Relaxed surfaces of Zr4Pd2N (Fd-3m)

Miller indices refer to the conventional cell with roughly a = 12.6 Å. A slab's termination, or an adsorbate's site, needn't be the most stable one. Unless it was free, the lattice is the bulk crystal's, which may come from another functional.

A (111) slab (4 N, 8 Pd and 16 Zr atoms), relaxed in RPBE with the first 11 atoms held:
28
Lattice="8.9126 0 0 -4.4563 7.7185 0 0 0 21.2306" pbc="T T F"
Zr 4.465 0.005 6.396
Zr 8.904 0.005 6.396
Zr 6.684 3.849 6.396
N 2.228 3.859 6.797
Pd 6.684 1.286 7.135
Zr 0.617 2.929 7.698
Zr 3.839 2.929 7.698
Zr 2.228 5.719 7.698
Pd 2.228 0.494 7.798
Pd -0.686 5.542 7.798
Pd 5.142 5.542 7.798
Zr 5.08 0.36 9.431
Zr 8.289 0.36 9.431
Zr 6.684 3.14 9.431
N -0.012 2.566 9.894
N 4.468 2.566 9.894
N 2.228 6.446 9.894
Zr -2.228 6.432 9.957
Zr 2.228 1.989 10.307
Zr 0.609 4.794 10.307
Zr 3.848 4.794 10.307
Pd -2.228 4.53 11.92
Pd -3.876 7.383 11.92
Pd -0.581 7.383 11.92
Zr -0.498 2.285 11.975
Zr 4.954 2.285 11.975
Zr 2.228 7.007 11.975
Pd 2.228 3.859 12.416

A (111) slab with CO added as an adsorbate (1 C, 4 N, 1 O, 8 Pd and 16 Zr atoms), relaxed in RPBE with the first 11 atoms held:
30
Lattice="8.9126 0 0 -4.4563 7.7185 0 0 0 21.2306" pbc="T T F"
Zr 4.465 0.005 6.396
Zr 8.904 0.005 6.396
Zr 6.684 3.849 6.396
N 2.228 3.859 6.797
Pd 6.684 1.286 7.135
Zr 0.617 2.929 7.698
Zr 3.839 2.929 7.698
Zr 2.228 5.719 7.698
Pd 2.228 0.494 7.798
Pd -0.686 5.542 7.798
Pd 5.142 5.542 7.798
Zr 5.082 0.361 9.479
Zr 8.287 0.354 9.454
Zr 6.678 3.14 9.454
N 0.024 2.587 9.884
N 4.443 2.565 9.921
Zr -2.234 6.429 9.887
N 2.214 6.424 9.921
Zr 2.224 1.99 10.317
Zr 0.608 4.79 10.317
Zr 3.854 4.798 10.331
Pd -0.757 7.282 11.85
Pd -2.309 4.613 11.857
Pd -3.844 7.271 11.857
Zr -0.669 2.186 12.066
Zr 5.032 2.189 12.083
Zr 2.184 7.122 12.083
Pd 2.27 3.884 12.418
C 6.812 1.36 13.317
O 5.673 0.703 13.664

A (111) slab with CO added as an adsorbate (1 C, 4 N, 1 O, 8 Pd and 16 Zr atoms), relaxed in RPBE with the first 17 atoms held:
30
Lattice="8.9126 0 0 -4.4563 7.7185 0 0 0 21.2306" pbc="T T F"
Pd 2.228 3.859 6.304
Zr -0.477 2.297 6.74
Zr 4.934 2.297 6.74
Zr 2.228 6.983 6.74
Pd -2.228 4.546 6.826
Pd -3.861 7.375 6.826
Pd -0.595 7.375 6.826
Zr 2.228 2.004 8.44
Zr 0.621 4.787 8.44
Zr 3.835 4.787 8.44
N 0 2.573 8.842
N 4.456 2.573 8.842
Zr -2.228 6.432 8.842
N 2.228 6.432 8.842
Zr 5.078 0.359 9.244
Zr 8.291 0.359 9.244
Zr 6.684 3.142 9.244
Pd 2.213 0.455 10.896
Pd -0.694 5.494 10.88
Pd 5.115 5.535 10.879
Zr 3.839 2.914 11.018
Zr 2.207 5.694 11.007
Zr 0.565 2.898 11.191
Pd 6.626 1.278 11.678
N 2.259 3.862 11.918
Zr -0.015 7.691 12.283
Zr -0.001 0.026 12.428
Zr -2.183 3.941 12.542
C -0.832 2.465 13.075
O 0.337 1.86 13.377

A (110) slab (8 N, 16 Pd and 32 Zr atoms), relaxed in RPBE with the first 22 atoms held:
56
Lattice="8.9126 0 0 0 12.6043 0 0 0 22.3154" pbc="T T F"
N 0 0 10.359
N 4.456 0 10.359
Zr 2.228 0.697 10.359
Pd 0.631 3.597 10.359
Pd 3.825 3.597 10.359
Zr 6.684 3.848 10.359
Zr 0 6.302 10.359
Zr 4.456 6.302 10.359
Zr 2.228 8.756 10.359
Pd 5.087 9.007 10.359
Pd 8.282 9.007 10.359
Zr 6.684 11.907 10.359
Zr 5.078 1.576 11.966
Zr 8.291 1.576 11.966
Pd 2.228 5.856 11.956
Pd 6.684 6.748 11.956
Zr 0.621 11.029 11.966
Zr 3.835 11.029 11.966
Zr 2.228 3.151 12.587
N 6.684 3.151 12.587
N 2.228 9.453 12.587
Zr 6.684 9.453 12.587
Pd 2.228 0.583 7.538
Pd 6.684 12.022 7.538
Zr 5.108 4.574 7.725
Zr 8.261 4.574 7.725
Zr 0.652 8.03 7.725
Zr 3.804 8.03 7.725
N 6.684 3.095 8.141
Zr 2.228 3.176 8.098
Zr 6.684 9.429 8.098
N 2.228 9.509 8.141
Pd 2.228 5.876 8.518
Pd 6.684 6.728 8.518
Zr 5.091 1.543 8.729
Zr 8.278 1.543 8.729
Zr 0.634 11.062 8.729
Zr 3.822 11.062 8.729
Zr 5.037 4.735 13.219
Zr 8.332 4.735 13.219
Zr 0.581 7.87 13.219
Zr 3.876 7.87 13.219
Pd 2.228 0.409 13.265
Pd 6.684 12.195 13.265
Zr 6.684 2.53 14.631
N 0 6.302 14.578
N 4.456 6.302 14.578
Zr 2.228 10.074 14.631
Zr 0 0 14.697
Zr 4.456 0 14.697
Zr 2.228 5.637 14.745
Zr 6.684 6.967 14.745
Pd 0.612 2.714 14.76
Pd 3.844 2.714 14.76
Pd 5.068 9.89 14.76
Pd 8.301 9.89 14.76

A (110) slab (8 N, 16 Pd and 32 Zr atoms), relaxed in RPBE with the first 28 atoms held:
56
Lattice="8.9126 0 0 0 12.6043 0 0 0 22.3154" pbc="T T F"
Pd 2.228 0.583 6.288
Pd 6.684 12.022 6.288
Zr 5.108 4.574 6.475
Zr 8.261 4.574 6.475
Zr 0.652 8.03 6.475
Zr 3.804 8.03 6.475
Zr 2.228 3.176 6.848
Zr 6.684 9.429 6.848
N 6.684 3.095 6.891
N 2.228 9.509 6.891
Pd 2.228 5.876 7.268
Pd 6.684 6.728 7.268
Zr 5.091 1.543 7.479
Zr 8.278 1.543 7.479
Zr 0.634 11.062 7.479
Zr 3.822 11.062 7.479
N 0 0 9.109
N 4.456 0 9.109
Zr 2.228 0.697 9.109
Pd 0.631 3.597 9.109
Pd 3.825 3.597 9.109
Zr 6.684 3.848 9.109
Zr 0 6.302 9.109
Zr 4.456 6.302 9.109
Zr 2.228 8.756 9.109
Pd 5.087 9.007 9.109
Pd 8.282 9.007 9.109
Zr 6.684 11.907 9.109
Pd 2.228 5.791 10.628
Pd 6.684 6.814 10.628
Zr 5.057 1.558 10.707
Zr 8.312 1.558 10.707
Zr 0.601 11.046 10.707
Zr 3.856 11.046 10.707
N 6.684 3.114 11.329
N 2.228 9.491 11.329
Zr 2.228 3.097 11.381
Zr 6.684 9.507 11.381
Zr 5.043 4.728 11.944
Zr 8.325 4.728 11.944
Zr 0.587 7.876 11.944
Zr 3.869 7.876 11.944
Pd 2.228 0.377 12.022
Pd 6.684 12.227 12.022
N 0 6.302 13.281
N 4.456 6.302 13.281
Zr 6.684 2.525 13.373
Zr 2.228 5.638 13.447
Zr 6.684 6.967 13.447
Zr 2.228 10.08 13.373
Zr 0 0 13.464
Zr 4.456 0 13.464
Pd 0.584 2.719 13.534
Pd 3.872 2.719 13.534
Pd 5.04 9.885 13.534
Pd 8.328 9.885 13.534

A (110) slab with CO added as an adsorbate (1 C, 8 N, 1 O, 16 Pd and 32 Zr atoms), relaxed in RPBE with the first 28 atoms held:
58
Lattice="8.9126 0 0 0 12.6043 0 0 0 22.3154" pbc="T T F"
Pd 0.612 2.714 6.305
Pd 3.844 2.714 6.305
Zr 2.228 5.637 6.32
Zr 6.684 6.967 6.32
Pd 5.068 9.89 6.305
Pd 8.301 9.89 6.305
Zr 0 0 6.368
Zr 4.456 0 6.368
Zr 6.684 2.53 6.435
Zr 2.228 10.074 6.435
N 0 6.302 6.488
N 4.456 6.302 6.488
Pd 2.228 0.409 7.8
Zr 5.037 4.735 7.847
Zr 8.332 4.735 7.847
Zr 0.581 7.87 7.847
Zr 3.876 7.87 7.847
Pd 6.684 12.195 7.8
Zr 2.228 3.151 8.478
N 6.684 3.151 8.478
N 2.228 9.453 8.478
Zr 6.684 9.453 8.478
Zr 5.078 1.576 9.099
Zr 8.291 1.576 9.099
Pd 2.228 5.856 9.109
Pd 6.684 6.748 9.109
Zr 0.621 11.029 9.099
Zr 3.835 11.029 9.099
Zr 2.253 8.719 10.633
Zr 2.245 0.687 10.745
Zr 6.653 3.811 10.659
Zr 4.549 6.316 10.655
Pd 8.225 9.015 10.73
Zr 6.682 11.92 10.728
N 0.014 12.592 10.735
Pd 0.716 3.596 10.765
Pd 3.725 3.561 10.767
Zr 8.804 6.318 10.759
Pd 5.218 9.006 10.768
N 4.459 12.594 10.753
Pd 2.237 5.782 11.992
Zr 8.324 1.519 12.322
Zr 0.647 10.98 12.336
Zr 3.845 10.975 12.341
Zr 5.07 1.554 12.362
Pd 6.684 6.722 12.663
N 6.659 3.081 12.899
N 2.269 9.421 12.895
Zr 6.776 9.426 13.053
Zr 2.206 3.313 13.186
Zr 8.138 4.51 13.339
Zr 4.891 4.676 13.385
Zr 3.862 7.827 13.401
Zr 0.842 7.898 13.442
Pd 2.242 0.582 13.496
Pd 6.723 12.027 13.525
C 3.065 5.751 14.051
O 2.315 6.788 14.643

A (110) slab with CO added as an adsorbate (1 C, 8 N, 1 O, 16 Pd and 32 Zr atoms), relaxed in RPBE with the first 28 atoms held:
58
Lattice="8.9126 0 0 0 12.6043 0 0 0 22.3154" pbc="T T F"
Pd 0.612 2.714 6.305
Pd 3.844 2.714 6.305
Zr 2.228 5.637 6.32
Zr 6.684 6.967 6.32
Pd 5.068 9.89 6.305
Pd 8.301 9.89 6.305
Zr 0 0 6.368
Zr 4.456 0 6.368
Zr 6.684 2.53 6.435
Zr 2.228 10.074 6.435
N 0 6.302 6.488
N 4.456 6.302 6.488
Pd 2.228 0.409 7.8
Zr 5.037 4.735 7.847
Zr 8.332 4.735 7.847
Zr 0.581 7.87 7.847
Zr 3.876 7.87 7.847
Pd 6.684 12.195 7.8
Zr 2.228 3.151 8.478
N 6.684 3.151 8.478
N 2.228 9.453 8.478
Zr 6.684 9.453 8.478
Zr 5.078 1.576 9.099
Zr 8.291 1.576 9.099
Pd 2.228 5.856 9.109
Pd 6.684 6.748 9.109
Zr 0.621 11.029 9.099
Zr 3.835 11.029 9.099
Zr 6.684 3.824 10.647
Zr 2.228 8.722 10.64
Zr 4.558 6.329 10.703
Zr 8.811 6.329 10.703
Pd 5.18 9.02 10.744
Pd 8.189 9.02 10.744
Zr 6.684 11.905 10.731
N 0.003 12.591 10.739
N 4.453 12.591 10.739
Zr 2.228 0.69 10.752
Pd 0.73 3.576 10.789
Pd 3.726 3.576 10.789
Pd 2.228 5.802 11.958
Zr 5.082 1.523 12.343
Zr 8.286 1.523 12.343
Zr 0.632 10.968 12.352
Zr 3.824 10.968 12.352
Pd 6.684 6.715 12.687
N 6.684 3.097 12.917
N 2.228 9.42 12.91
Zr 6.684 9.377 13.07
Zr 2.228 3.375 13.308
Zr 5.048 4.531 13.3
Zr 8.321 4.531 13.3
Zr 0.723 7.873 13.406
Zr 3.734 7.873 13.406
Pd 2.228 0.569 13.49
Pd 6.684 11.988 13.524
C 2.228 5.477 14.06
O 2.228 6.748 14.645

A (110) slab (8 N, 16 Pd and 32 Zr atoms), relaxed in RPBE with the first 28 atoms held:
56
Lattice="8.9126 0 0 0 12.6043 0 0 0 22.3154" pbc="T T F"
Pd 0.612 2.714 6.305
Pd 3.844 2.714 6.305
Zr 2.228 5.637 6.32
Zr 6.684 6.967 6.32
Pd 5.068 9.89 6.305
Pd 8.301 9.89 6.305
Zr 0 0 6.368
Zr 4.456 0 6.368
Zr 6.684 2.53 6.435
Zr 2.228 10.074 6.435
N 0 6.302 6.488
N 4.456 6.302 6.488
Pd 2.228 0.409 7.8
Zr 5.037 4.735 7.847
Zr 8.332 4.735 7.847
Zr 0.581 7.87 7.847
Zr 3.876 7.87 7.847
Pd 6.684 12.195 7.8
Zr 2.228 3.151 8.478
N 6.684 3.151 8.478
N 2.228 9.453 8.478
Zr 6.684 9.453 8.478
Zr 5.078 1.576 9.099
Zr 8.291 1.576 9.099
Pd 2.228 5.856 9.109
Pd 6.684 6.748 9.109
Zr 0.621 11.029 9.099
Zr 3.835 11.029 9.099
Zr 6.685 3.852 10.637
Zr 2.228 8.749 10.637
N 0 0.001 10.725
N 4.456 0.001 10.725
Zr 2.228 0.686 10.723
Pd 0.747 3.603 10.745
Pd 3.708 3.605 10.745
Zr 0.001 6.299 10.735
Zr 4.459 6.299 10.732
Pd 5.195 8.999 10.739
Pd 8.177 8.996 10.736
Zr 6.683 11.92 10.72
Zr 5.088 1.558 12.322
Zr 8.277 1.559 12.322
Zr 0.636 11.049 12.321
Zr 3.819 11.051 12.325
Pd 2.231 5.831 12.55
Pd 6.686 6.779 12.555
N 6.682 3.122 12.88
N 2.231 9.488 12.88
Zr 6.692 9.464 13.046
Zr 2.225 3.141 13.059
Zr 5.104 4.588 13.305
Zr 8.259 4.589 13.304
Zr 0.663 8.02 13.306
Zr 3.814 8.021 13.301
Pd 2.222 0.539 13.546
Pd 6.678 12.072 13.542
